Relaxed structures from a DFT study of Ti at the Σ17 (410)[001] symmetric tilt grain boundary in fcc Cu

They can include metastable forms and reference structures, such as a clean host or a free molecule. Learned potentials proposed many of the starting structures, and made any amorphous part.

A periodic cell (Cu161Ti, net moment 0.8 μB), relaxed in r2SCAN with the first 27 atoms held:
162
Lattice="5.3635 -7.3714 0 5.3635 7.3714 0 0 0 23.923" pbc="T T T"
Cu 3.576 -4.219 0
Cu 7.151 -4.219 0
Cu 1.788 -2.368 0
Cu 5.363 -2.368 0
Cu 8.939 -2.368 0
Cu 3.576 -0.563 0
Cu 7.151 -0.563 0
Cu 5.363 3.152 0
Cu 5.363 6.808 0
Cu 5.363 -5.794 1.153
Cu 3.576 1.577 1.153
Cu 7.151 1.577 1.153
Cu 1.788 -0.205 1.53
Cu 5.363 -0.205 1.53
Cu 8.939 -0.205 1.53
Cu 3.576 -2.046 1.851
Cu 7.151 -2.046 1.851
Cu 5.363 5.325 1.851
Cu 3.576 -2.046 22.072
Cu 7.151 -2.046 22.072
Cu 5.363 5.325 22.072
Cu 1.788 -0.205 22.393
Cu 5.363 -0.205 22.393
Cu 8.939 -0.205 22.393
Cu 5.363 -5.794 22.77
Cu 3.576 1.577 22.77
Cu 7.151 1.577 22.77
Cu 5.364 -3.66 2.192
Cu 3.576 3.71 2.192
Cu 7.151 3.71 2.193
Cu 1.787 2.007 2.732
Cu 5.364 2.008 2.734
Cu 8.941 2.006 2.731
Cu 5.364 -7.179 3.203
Cu 3.578 0.191 3.203
Cu 7.151 0.191 3.203
Cu 1.791 -1.551 3.609
Cu 5.366 -1.553 3.612
Cu 8.939 -1.55 3.609
Cu 3.579 -3.252 4.022
Cu 7.152 -3.252 4.022
Cu 5.365 4.122 4.023
Cu 5.366 -4.967 4.433
Cu 3.575 2.403 4.432
Cu 7.157 2.404 4.431
Cu 5.366 0.649 4.888
Cu 1.792 0.653 4.888
Cu 8.941 0.652 4.889
Cu 5.367 6.276 5.345
Cu 3.581 -1.1 5.35
Cu 7.155 -1.101 5.351
Cu 5.369 -2.827 5.778
Cu 3.578 4.546 5.771
Cu 7.158 4.546 5.77
Cu 3.581 -4.547 6.182
Cu 7.156 -4.547 6.182
Cu 5.369 2.817 6.169
Cu 5.369 -6.269 6.604
Cu 3.583 1.096 6.6
Cu 7.155 1.096 6.601
Cu 1.794 -0.65 7.053
Cu 5.371 -0.658 7.062
Cu 8.947 -0.65 7.055
Cu 3.586 -2.408 7.525
Cu 7.158 -2.408 7.526
Cu 5.37 4.959 7.499
Cu 5.372 -4.12 7.939
Cu 3.59 3.246 7.925
Cu 7.152 3.245 7.925
Cu 5.371 1.541 8.343
Cu 1.797 1.553 8.34
Cu 8.946 1.554 8.341
Cu 3.582 -0.197 8.742
Cu 7.163 -0.195 8.743
Cu 5.372 7.18 8.741
Cu 1.776 -2.002 9.193
Cu 8.971 -2.002 9.198
Cu 5.372 -2.021 9.252
Cu 3.556 -3.71 9.775
Cu 7.189 -3.709 9.775
Cu 5.372 3.66 9.761
Cu 5.373 -5.306 10.111
Cu 3.6 2.026 10.097
Cu 7.146 2.026 10.097
Cu 1.786 0.221 10.413
Cu 5.373 0.174 10.43
Cu 8.963 0.218 10.415
Cu 3.519 -1.555 10.795
Cu 7.223 -1.553 10.796
Cu 5.38 5.797 10.806
Cu 5.375 -6.802 11.957
Ti 5.373 -3.124 11.955
Cu 3.592 0.548 11.959
Cu 7.155 0.549 11.959
Cu 1.84 2.324 11.96
Cu 8.909 2.324 11.962
Cu 5.372 2.362 11.959
Cu 3.576 4.208 11.956
Cu 7.173 4.204 11.971
Cu 3.521 -1.555 13.126
Cu 7.225 -1.556 13.125
Cu 5.371 5.796 13.113
Cu 1.784 0.221 13.506
Cu 5.373 0.176 13.488
Cu 8.961 0.22 13.505
Cu 5.373 -5.307 13.806
Cu 3.599 2.025 13.823
Cu 7.144 2.027 13.821
Cu 3.558 -3.71 14.149
Cu 7.188 -3.71 14.148
Cu 5.369 3.659 14.158
Cu 1.774 -2.003 14.724
Cu 5.373 -2.019 14.669
Cu 8.968 -2.001 14.726
Cu 3.581 -0.197 15.177
Cu 7.163 -0.195 15.176
Cu 5.371 7.179 15.178
Cu 5.371 1.541 15.578
Cu 1.796 1.553 15.581
Cu 8.946 1.554 15.581
Cu 5.371 -4.121 15.979
Cu 3.588 3.244 15.995
Cu 7.151 3.245 15.995
Cu 3.584 -2.407 16.395
Cu 7.158 -2.407 16.397
Cu 5.369 4.959 16.42
Cu 5.37 -0.657 16.858
Cu 1.793 -0.65 16.866
Cu 8.946 -0.648 16.868
Cu 5.369 -6.27 17.317
Cu 3.582 1.095 17.32
Cu 7.154 1.095 17.319
Cu 3.581 -4.546 17.739
Cu 7.156 -4.546 17.74
Cu 5.369 2.818 17.752
Cu 5.367 -2.828 18.142
Cu 3.578 4.546 18.15
Cu 7.158 4.546 18.15
Cu 3.58 -1.099 18.571
Cu 7.154 -1.098 18.571
Cu 5.369 6.278 18.575
Cu 5.366 0.65 19.032
Cu 1.792 0.652 19.032
Cu 8.941 0.652 19.032
Cu 5.365 -4.967 19.489
Cu 3.575 2.404 19.489
Cu 7.157 2.404 19.49
Cu 3.578 -3.251 19.9
Cu 7.153 -3.251 19.9
Cu 5.365 4.123 19.899
Cu 1.79 -1.55 20.312
Cu 5.365 -1.552 20.308
Cu 8.94 -1.55 20.311
Cu 5.364 -7.178 20.72
Cu 3.578 0.192 20.719
Cu 7.151 0.192 20.72
Cu 1.788 2.007 21.191
Cu 5.365 2.009 21.188
Cu 8.941 2.006 21.191
Cu 5.364 -3.66 21.729
Cu 3.577 3.711 21.729
Cu 7.152 3.711 21.729

A periodic cell (Cu162Ti), relaxed in r2SCAN with the first 27 atoms held:
163
Lattice="5.3635 -7.3714 0 5.3635 7.3714 0 0 0 23.923" pbc="T T T"
Cu 3.576 -4.219 0
Cu 7.151 -4.219 0
Cu 1.788 -2.368 0
Cu 5.363 -2.368 0
Cu 8.939 -2.368 0
Cu 3.576 -0.563 0
Cu 7.151 -0.563 0
Cu 5.363 3.152 0
Cu 5.363 6.808 0
Cu 5.363 -5.794 1.153
Cu 3.576 1.577 1.153
Cu 7.151 1.577 1.153
Cu 1.788 -0.205 1.53
Cu 5.363 -0.205 1.53
Cu 8.939 -0.205 1.53
Cu 3.576 -2.046 1.851
Cu 7.151 -2.046 1.851
Cu 5.363 5.325 1.851
Cu 3.576 -2.046 22.072
Cu 7.151 -2.046 22.072
Cu 5.363 5.325 22.072
Cu 1.788 -0.205 22.393
Cu 5.363 -0.205 22.393
Cu 8.939 -0.205 22.393
Cu 5.363 -5.794 22.77
Cu 3.576 1.577 22.77
Cu 7.151 1.577 22.77
Cu 5.364 -3.661 2.181
Cu 3.575 3.71 2.183
Cu 7.152 3.71 2.184
Cu 1.786 2.007 2.72
Cu 5.364 2.005 2.73
Cu 8.942 2.007 2.72
Cu 5.365 -7.183 3.193
Cu 3.579 0.187 3.197
Cu 7.15 0.188 3.198
Cu 1.796 -1.555 3.601
Cu 5.366 -1.556 3.605
Cu 8.935 -1.554 3.6
Cu 3.586 -3.256 4.009
Cu 7.146 -3.256 4.009
Cu 5.365 4.123 4.005
Cu 5.366 -4.971 4.416
Cu 3.568 2.4 4.413
Cu 7.163 2.401 4.412
Cu 1.789 0.648 4.869
Cu 5.367 0.639 4.882
Cu 8.943 0.648 4.87
Cu 3.588 -1.108 5.342
Cu 7.148 -1.109 5.343
Cu 5.368 6.267 5.324
Cu 7.174 4.537 5.749
Cu 5.369 -2.829 5.769
Cu 3.563 4.537 5.75
Cu 5.37 2.818 6.114
Cu 3.592 -4.549 6.164
Cu 7.145 -4.549 6.164
Cu 5.369 -6.277 6.582
Cu 3.572 1.088 6.57
Cu 7.167 1.088 6.572
Cu 1.791 -0.666 7.019
Cu 8.951 -0.665 7.021
Cu 5.372 -0.669 7.075
Cu 5.371 4.927 7.447
Cu 3.6 -2.413 7.53
Cu 7.145 -2.413 7.532
Cu 5.372 -4.112 7.934
Cu 3.574 3.234 7.89
Cu 7.169 3.234 7.891
Cu 5.371 1.58 8.233
Cu 1.789 1.53 8.304
Cu 8.954 1.531 8.306
Cu 3.555 -0.212 8.715
Cu 7.191 -0.21 8.717
Cu 5.372 7.147 8.705
Cu 1.739 -2.027 9.138
Cu 9.01 -2.027 9.141
Cu 5.373 -2.011 9.336
Cu 7.173 -3.755 9.75
Cu 5.372 3.63 9.748
Cu 3.574 -3.753 9.75
Cu 5.374 -5.377 10.052
Cu 3.578 2.018 10.069
Cu 7.169 2.02 10.072
Cu 5.374 0.352 10.233
Cu 1.78 0.204 10.399
Cu 8.971 0.202 10.401
Cu 3.378 -1.627 10.777
Cu 7.366 -1.627 10.776
Cu 5.381 5.782 10.801
Cu 5.377 -6.795 11.956
Ti 5.375 -3.495 11.953
Cu 5.373 -1.166 11.961
Cu 3.628 0.507 11.958
Cu 7.121 0.507 11.959
Cu 1.92 2.258 11.96
Cu 5.373 2.32 11.959
Cu 8.83 2.258 11.963
Cu 3.652 4.144 11.963
Cu 7.099 4.14 11.968
Cu 3.379 -1.625 13.147
Cu 7.369 -1.628 13.143
Cu 5.372 5.781 13.118
Cu 1.776 0.204 13.52
Cu 8.97 0.204 13.518
Cu 5.372 0.356 13.684
Cu 7.166 2.021 13.849
Cu 5.373 -5.376 13.86
Cu 3.576 2.017 13.851
Cu 3.574 -3.752 14.171
Cu 7.171 -3.754 14.171
Cu 5.368 3.628 14.174
Cu 5.375 -2.008 14.584
Cu 1.735 -2.027 14.781
Cu 9.006 -2.026 14.783
Cu 3.553 -0.21 15.204
Cu 7.191 -0.209 15.202
Cu 5.371 7.148 15.214
Cu 1.787 1.531 15.615
Cu 8.956 1.533 15.614
Cu 5.37 1.579 15.688
Cu 5.372 -4.112 15.983
Cu 3.571 3.233 16.03
Cu 7.168 3.234 16.029
Cu 3.598 -2.412 16.389
Cu 7.144 -2.411 16.392
Cu 5.369 4.928 16.472
Cu 5.37 -0.666 16.844
Cu 1.789 -0.664 16.9
Cu 8.95 -0.662 16.901
Cu 5.369 -6.275 17.339
Cu 7.167 1.088 17.349
Cu 3.57 1.088 17.35
Cu 3.593 -4.548 17.757
Cu 7.144 -4.548 17.758
Cu 5.369 2.819 17.805
Cu 5.367 -2.829 18.151
Cu 3.563 4.539 18.171
Cu 7.173 4.539 18.171
Cu 3.587 -1.106 18.578
Cu 7.147 -1.105 18.579
Cu 5.369 6.27 18.598
Cu 5.366 0.64 19.036
Cu 1.789 0.648 19.052
Cu 8.944 0.648 19.052
Cu 5.365 -4.971 19.506
Cu 3.569 2.402 19.508
Cu 7.163 2.402 19.509
Cu 3.584 -3.254 19.913
Cu 7.146 -3.253 19.913
Cu 5.365 4.124 19.916
Cu 1.795 -1.554 20.321
Cu 5.365 -1.555 20.315
Cu 8.935 -1.553 20.32
Cu 5.364 -7.183 20.731
Cu 3.58 0.189 20.724
Cu 7.15 0.188 20.725
Cu 1.787 2.008 21.202
Cu 5.365 2.006 21.192
Cu 8.941 2.007 21.202
Cu 5.364 -3.66 21.74
Cu 3.576 3.711 21.737
Cu 7.152 3.711 21.739

A periodic cell (Cu161Ti), relaxed in r2SCAN with the first 27 atoms held:
162
Lattice="5.3635 -7.3714 0 5.3635 7.3714 0 0 0 23.923" pbc="T T T"
Cu 3.576 -4.219 0
Cu 7.151 -4.219 0
Cu 1.788 -2.368 0
Cu 5.363 -2.368 0
Cu 8.939 -2.368 0
Cu 3.576 -0.563 0
Cu 7.151 -0.563 0
Cu 5.363 3.152 0
Cu 5.363 6.808 0
Cu 5.363 -5.794 1.153
Cu 3.576 1.577 1.153
Cu 7.151 1.577 1.153
Cu 1.788 -0.205 1.53
Cu 5.363 -0.205 1.53
Cu 8.939 -0.205 1.53
Cu 3.576 -2.046 1.851
Cu 7.151 -2.046 1.851
Cu 5.363 5.325 1.851
Cu 3.576 -2.046 22.072
Cu 7.151 -2.046 22.072
Cu 5.363 5.325 22.072
Cu 1.788 -0.205 22.393
Cu 5.363 -0.205 22.393
Cu 8.939 -0.205 22.393
Cu 5.363 -5.794 22.77
Cu 3.576 1.577 22.77
Cu 7.151 1.577 22.77
Cu 5.364 -3.662 2.19
Cu 3.577 3.709 2.189
Cu 7.151 3.71 2.19
Cu 1.789 2.007 2.73
Cu 5.364 2.005 2.73
Cu 8.939 2.005 2.73
Cu 5.366 -7.18 3.199
Cu 3.576 0.192 3.199
Cu 7.153 0.191 3.195
Cu 1.79 -1.552 3.608
Cu 5.367 -1.553 3.606
Cu 8.942 -1.554 3.607
Cu 3.577 -3.253 4.016
Cu 7.154 -3.255 4.016
Cu 5.366 4.118 4.016
Cu 5.364 -4.969 4.429
Cu 3.581 2.402 4.429
Cu 7.154 2.401 4.428
Cu 5.366 0.646 4.883
Cu 8.945 0.645 4.885
Cu 1.792 0.654 4.884
Cu 3.583 -1.098 5.339
Cu 7.157 -1.1 5.335
Cu 5.367 6.273 5.341
Cu 5.367 -2.828 5.763
Cu 3.585 4.543 5.764
Cu 7.157 4.545 5.766
Cu 3.576 -4.552 6.172
Cu 7.157 -4.547 6.172
Cu 5.378 2.82 6.173
Cu 5.365 -6.275 6.597
Cu 3.587 1.097 6.595
Cu 7.159 1.082 6.588
Cu 1.797 -0.644 7.044
Cu 5.373 -0.658 7.057
Cu 8.948 -0.659 7.061
Cu 3.584 -2.407 7.502
Cu 7.161 -2.398 7.493
Cu 5.376 4.965 7.506
Cu 5.357 -4.124 7.913
Cu 3.602 3.25 7.912
Cu 7.161 3.238 7.926
Cu 1.798 1.55 8.328
Cu 5.39 1.539 8.33
Cu 8.93 1.537 8.332
Cu 3.588 -0.194 8.738
Cu 5.374 7.177 8.737
Cu 7.161 -0.216 8.752
Cu 1.806 -1.999 9.172
Cu 5.353 -2.016 9.216
Cu 8.969 -2.016 9.229
Cu 7.164 -3.713 9.67
Cu 3.56 -3.711 9.761
Cu 5.405 3.665 9.76
Cu 5.344 -5.328 10.078
Cu 3.618 2.047 10.079
Cu 7.161 2.016 10.112
Cu 1.803 0.232 10.409
Cu 5.375 0.183 10.419
Cu 8.949 0.177 10.422
Cu 3.538 -1.565 10.799
Cu 7.147 -1.633 10.802
Cu 5.444 5.813 10.793
Cu 3.694 4.29 11.862
Cu 5.361 -6.82 11.961
Cu 5.258 -3.08 11.973
Cu 7.16 0.515 11.958
Cu 3.599 0.553 11.961
Cu 8.954 2.345 11.96
Ti 1.796 2.448 11.968
Cu 5.367 2.351 11.964
Cu 7.166 4.183 11.975
Cu 7.173 -1.656 13.105
Cu 3.538 -1.569 13.124
Cu 5.394 5.789 13.117
Cu 1.793 0.215 13.505
Cu 5.377 0.174 13.498
Cu 8.942 0.178 13.499
Cu 5.341 -5.333 13.847
Cu 3.609 2.033 13.85
Cu 7.157 2.012 13.808
Cu 3.557 -3.715 14.161
Cu 5.388 3.652 14.167
Cu 7.158 -3.721 14.27
Cu 1.788 -2.011 14.731
Cu 5.359 -2.024 14.696
Cu 8.958 -2.02 14.712
Cu 3.584 -0.205 15.179
Cu 7.158 -0.225 15.164
Cu 5.366 7.167 15.177
Cu 1.794 1.536 15.592
Cu 5.387 1.529 15.593
Cu 8.925 1.533 15.592
Cu 5.351 -4.131 16.014
Cu 3.599 3.239 16.014
Cu 7.155 3.232 15.992
Cu 3.577 -2.412 16.41
Cu 7.155 -2.401 16.436
Cu 5.373 4.96 16.417
Cu 1.792 -0.653 16.872
Cu 5.368 -0.665 16.862
Cu 8.943 -0.661 16.867
Cu 5.364 -6.283 17.323
Cu 3.583 1.087 17.325
Cu 7.155 1.077 17.331
Cu 7.155 -4.555 17.75
Cu 3.571 -4.555 17.75
Cu 5.375 2.816 17.75
Cu 5.361 -2.832 18.159
Cu 3.582 4.54 18.159
Cu 7.155 4.54 18.154
Cu 3.579 -1.104 18.58
Cu 7.153 -1.101 18.589
Cu 5.366 6.269 18.581
Cu 1.789 0.647 19.035
Cu 5.364 0.642 19.037
Cu 8.943 0.643 19.038
Cu 5.362 -4.974 19.493
Cu 3.58 2.398 19.492
Cu 7.152 2.396 19.494
Cu 3.576 -3.256 19.907
Cu 7.152 -3.257 19.906
Cu 5.365 4.117 19.907
Cu 1.789 -1.554 20.313
Cu 5.365 -1.555 20.315
Cu 8.94 -1.554 20.315
Cu 5.365 -7.182 20.724
Cu 3.574 0.19 20.723
Cu 7.153 0.191 20.728
Cu 1.788 2.004 21.19
Cu 5.365 2.003 21.192
Cu 8.939 2.004 21.193
Cu 5.364 -3.662 21.732
Cu 3.575 3.709 21.733
Cu 7.151 3.709 21.73

A periodic cell (Cu161Ti), relaxed in r2SCAN with the first 27 atoms held:
162
Lattice="5.3635 -7.3714 0 5.3635 7.3714 0 0 0 23.923" pbc="T T T"
Cu 3.576 -4.219 0
Cu 7.151 -4.219 0
Cu 1.788 -2.368 0
Cu 5.363 -2.368 0
Cu 8.939 -2.368 0
Cu 3.576 -0.563 0
Cu 7.151 -0.563 0
Cu 5.363 3.152 0
Cu 5.363 6.808 0
Cu 5.363 -5.794 1.153
Cu 3.576 1.577 1.153
Cu 7.151 1.577 1.153
Cu 1.788 -0.205 1.53
Cu 5.363 -0.205 1.53
Cu 8.939 -0.205 1.53
Cu 3.576 -2.046 1.851
Cu 7.151 -2.046 1.851
Cu 5.363 5.325 1.851
Cu 3.576 -2.046 22.072
Cu 7.151 -2.046 22.072
Cu 5.363 5.325 22.072
Cu 1.788 -0.205 22.393
Cu 5.363 -0.205 22.393
Cu 8.939 -0.205 22.393
Cu 5.363 -5.794 22.77
Cu 3.576 1.577 22.77
Cu 7.151 1.577 22.77
Cu 5.365 -3.662 2.19
Cu 3.573 3.709 2.19
Cu 7.155 3.709 2.19
Cu 1.79 2.006 2.729
Cu 5.364 2.007 2.722
Cu 8.938 2.006 2.729
Cu 5.365 -7.179 3.198
Cu 3.578 0.189 3.201
Cu 7.151 0.188 3.201
Cu 1.791 -1.552 3.608
Cu 5.365 -1.558 3.609
Cu 8.941 -1.553 3.607
Cu 3.577 -3.255 4.021
Cu 7.154 -3.255 4.02
Cu 5.366 4.11 4.006
Cu 5.366 -4.97 4.429
Cu 3.583 2.397 4.43
Cu 7.15 2.397 4.431
Cu 1.795 0.649 4.881
Cu 5.367 0.645 4.877
Cu 8.938 0.649 4.879
Cu 3.582 -1.106 5.346
Cu 7.154 -1.106 5.344
Cu 5.367 6.266 5.332
Cu 5.37 -2.836 5.778
Cu 3.594 4.538 5.757
Cu 7.142 4.539 5.757
Cu 3.568 -4.559 6.169
Cu 7.171 -4.56 6.169
Cu 5.369 2.808 6.175
Cu 5.368 -6.29 6.58
Cu 3.59 1.083 6.604
Cu 7.15 1.085 6.604
Cu 1.794 -0.64 7.047
Cu 8.945 -0.639 7.047
Cu 5.373 -0.674 7.064
Cu 3.554 -2.423 7.507
Cu 7.188 -2.423 7.507
Cu 5.37 4.972 7.492
Cu 5.371 -4.147 7.896
Cu 3.612 3.236 7.93
Cu 7.131 3.237 7.93
Cu 1.797 1.57 8.337
Cu 8.944 1.569 8.338
Cu 5.371 1.514 8.355
Cu 5.372 7.207 8.74
Cu 3.574 -0.198 8.764
Cu 7.17 -0.199 8.766
Cu 1.763 -1.984 9.183
Cu 8.983 -1.982 9.182
Ti 5.371 -2.064 9.33
Cu 3.476 -3.73 9.79
Cu 7.27 -3.73 9.787
Cu 5.371 3.668 9.775
Cu 5.374 -5.238 10.119
Cu 3.635 1.997 10.107
Cu 7.11 2 10.109
Cu 1.776 0.256 10.416
Cu 8.97 0.257 10.418
Cu 5.372 0.176 10.502
Cu 5.375 5.815 10.807
Cu 3.44 -1.574 10.854
Cu 7.309 -1.577 10.853
Cu 5.371 -3.129 11.91
Cu 5.374 -6.785 11.958
Cu 3.562 0.562 11.981
Cu 7.181 0.56 11.98
Cu 1.802 2.384 11.98
Cu 5.371 2.366 11.983
Cu 8.942 2.381 11.981
Cu 7.129 4.202 12.049
Cu 3.617 4.205 12.055
Cu 3.622 -1.586 13.142
Cu 7.123 -1.586 13.141
Cu 5.373 5.803 13.114
Cu 1.787 0.201 13.503
Cu 5.371 0.211 13.499
Cu 8.957 0.2 13.5
Cu 5.372 -5.335 13.834
Cu 3.58 2.047 13.826
Cu 7.161 2.045 13.827
Cu 3.591 -3.717 14.188
Cu 7.151 -3.717 14.188
Cu 5.373 3.665 14.173
Cu 1.8 -2.01 14.694
Cu 5.372 -2.004 14.746
Cu 8.943 -2.011 14.693
Cu 3.582 -0.19 15.178
Cu 7.159 -0.191 15.176
Cu 5.37 7.171 15.181
Cu 1.796 1.544 15.591
Cu 5.37 1.549 15.586
Cu 8.945 1.544 15.589
Cu 5.37 -4.126 16.004
Cu 3.584 3.249 15.998
Cu 7.157 3.249 15.998
Cu 3.576 -2.403 16.415
Cu 7.165 -2.403 16.415
Cu 5.37 4.967 16.406
Cu 1.793 -0.655 16.864
Cu 8.944 -0.655 16.863
Cu 5.369 -0.646 16.874
Cu 5.369 -6.277 17.322
Cu 3.58 1.097 17.325
Cu 7.156 1.097 17.324
Cu 3.58 -4.547 17.748
Cu 7.156 -4.546 17.749
Cu 5.369 2.823 17.749
Cu 5.367 -2.824 18.153
Cu 3.583 4.545 18.154
Cu 7.152 4.545 18.153
Cu 3.577 -1.096 18.579
Cu 7.155 -1.096 18.578
Cu 5.367 6.275 18.576
Cu 1.789 0.65 19.032
Cu 5.367 0.652 19.038
Cu 8.944 0.65 19.032
Cu 5.365 -4.968 19.493
Cu 3.577 2.403 19.493
Cu 7.155 2.402 19.491
Cu 3.577 -3.25 19.903
Cu 7.152 -3.25 19.904
Cu 5.366 4.121 19.904
Cu 1.789 -1.55 20.312
Cu 8.941 -1.551 20.312
Cu 5.365 -1.55 20.313
Cu 5.364 -7.179 20.724
Cu 3.576 0.193 20.721
Cu 7.154 0.193 20.722
Cu 1.789 2.006 21.192
Cu 5.365 2.009 21.192
Cu 8.939 2.007 21.191
Cu 5.364 -3.661 21.731
Cu 3.576 3.711 21.73
Cu 7.152 3.711 21.729

A periodic cell (Cu161Ti), relaxed in r2SCAN with the first 27 atoms held:
162
Lattice="5.3635 -7.3714 0 5.3635 7.3714 0 0 0 23.923" pbc="T T T"
Cu 3.576 -4.219 0
Cu 7.151 -4.219 0
Cu 1.788 -2.368 0
Cu 5.363 -2.368 0
Cu 8.939 -2.368 0
Cu 3.576 -0.563 0
Cu 7.151 -0.563 0
Cu 5.363 3.152 0
Cu 5.363 6.808 0
Cu 5.363 -5.794 1.153
Cu 3.576 1.577 1.153
Cu 7.151 1.577 1.153
Cu 1.788 -0.205 1.53
Cu 5.363 -0.205 1.53
Cu 8.939 -0.205 1.53
Cu 3.576 -2.046 1.851
Cu 7.151 -2.046 1.851
Cu 5.363 5.325 1.851
Cu 3.576 -2.046 22.072
Cu 7.151 -2.046 22.072
Cu 5.363 5.325 22.072
Cu 1.788 -0.205 22.393
Cu 5.363 -0.205 22.393
Cu 8.939 -0.205 22.393
Cu 5.363 -5.794 22.77
Cu 3.576 1.577 22.77
Cu 7.151 1.577 22.77
Cu 5.364 -3.661 2.193
Cu 3.575 3.709 2.193
Cu 7.152 3.71 2.192
Cu 1.788 2.005 2.734
Cu 5.359 2.005 2.729
Cu 8.945 2.005 2.729
Cu 5.366 -7.181 3.202
Cu 3.576 0.191 3.201
Cu 7.153 0.191 3.194
Cu 1.79 -1.555 3.607
Cu 5.363 -1.553 3.61
Cu 8.944 -1.554 3.61
Cu 3.578 -3.255 4.021
Cu 7.152 -3.255 4.021
Cu 5.365 4.117 4.021
Cu 5.368 -4.971 4.435
Cu 3.576 2.401 4.434
Cu 7.154 2.393 4.413
Cu 1.791 0.645 4.892
Cu 5.365 0.649 4.883
Cu 8.944 0.648 4.885
Cu 3.577 -1.106 5.345
Cu 7.156 -1.096 5.328
Cu 5.372 6.267 5.344
Cu 5.367 -2.832 5.771
Cu 3.583 4.54 5.77
Cu 7.156 4.529 5.765
Cu 3.572 -4.557 6.169
Cu 7.158 -4.554 6.184
Cu 5.377 2.813 6.168
Cu 5.368 -6.285 6.601
Cu 3.584 1.084 6.6
Cu 7.157 1.092 6.595
Cu 5.37 -0.653 7.045
Cu 8.948 -0.651 7.045
Cu 1.794 -0.682 7.057
Cu 3.578 -2.412 7.516
Cu 7.161 -2.402 7.494
Cu 5.375 4.96 7.516
Cu 5.359 -4.131 7.928
Cu 3.596 3.24 7.926
Cu 7.157 3.244 7.933
Cu 1.796 1.519 8.323
Cu 5.378 1.538 8.342
Cu 8.939 1.538 8.342
Cu 3.577 -0.201 8.749
Cu 7.159 -0.187 8.742
Cu 5.379 7.169 8.75
Cu 1.799 -2.034 9.246
Cu 5.364 -1.963 9.198
Cu 8.956 -1.965 9.199
Cu 3.623 -3.716 9.765
Ti 7.16 -3.717 9.819
Cu 5.332 3.657 9.765
Cu 5.341 -5.4 10.108
Cu 3.617 1.97 10.104
Cu 7.159 2.07 10.113
Cu 1.799 0.185 10.437
Cu 5.389 0.199 10.445
Cu 8.933 0.199 10.445
Cu 3.606 -1.586 10.817
Cu 7.158 -1.508 10.829
Cu 5.355 5.785 10.817
Cu 7.162 4.223 11.949
Cu 5.371 -6.832 11.984
Cu 5.41 -3.172 11.974
Cu 3.588 0.542 11.983
Cu 7.161 0.624 11.987
Cu 1.795 2.31 12.023
Cu 5.356 2.381 11.975
Cu 8.964 2.379 11.975
Cu 3.545 4.201 11.968
Cu 3.589 -1.595 13.126
Cu 7.161 -1.57 13.121
Cu 5.371 5.775 13.127
Cu 1.797 0.168 13.516
Cu 5.379 0.205 13.504
Cu 8.94 0.206 13.505
Cu 5.371 -5.342 13.834
Cu 3.584 2.031 13.833
Cu 7.159 2.066 13.841
Cu 3.594 -3.716 14.181
Cu 7.158 -3.711 14.166
Cu 5.36 3.655 14.183
Cu 1.796 -2.025 14.714
Cu 5.375 -2.005 14.714
Cu 8.944 -2.005 14.714
Cu 3.588 -0.201 15.175
Cu 7.158 -0.198 15.177
Cu 5.366 7.171 15.175
Cu 1.795 1.543 15.58
Cu 5.37 1.548 15.589
Cu 8.945 1.548 15.59
Cu 5.376 -4.124 15.997
Cu 3.577 3.247 15.996
Cu 7.158 3.245 16.011
Cu 3.584 -2.406 16.412
Cu 7.157 -2.406 16.41
Cu 5.37 4.965 16.411
Cu 1.794 -0.654 16.864
Cu 5.368 -0.651 16.869
Cu 8.945 -0.652 16.869
Cu 5.37 -6.278 17.323
Cu 3.579 1.093 17.323
Cu 7.156 1.093 17.323
Cu 7.156 -4.552 17.747
Cu 3.585 -4.547 17.749
Cu 5.364 2.823 17.748
Cu 5.368 -2.827 18.154
Cu 3.578 4.545 18.154
Cu 7.156 4.544 18.157
Cu 3.579 -1.1 18.58
Cu 7.155 -1.099 18.577
Cu 5.368 6.271 18.579
Cu 1.79 0.648 19.036
Cu 5.367 0.65 19.035
Cu 8.943 0.65 19.035
Cu 5.366 -4.97 19.494
Cu 3.576 2.401 19.494
Cu 7.154 2.402 19.489
Cu 3.579 -3.252 19.906
Cu 7.152 -3.252 19.903
Cu 5.364 4.118 19.904
Cu 1.789 -1.553 20.314
Cu 5.366 -1.551 20.314
Cu 8.939 -1.552 20.313
Cu 5.363 -7.18 20.722
Cu 3.577 0.191 20.722
Cu 7.153 0.191 20.723
Cu 1.788 2.006 21.193
Cu 5.365 2.006 21.192
Cu 8.939 2.006 21.192
Cu 5.364 -3.661 21.732
Cu 3.576 3.711 21.731
Cu 7.152 3.71 21.73
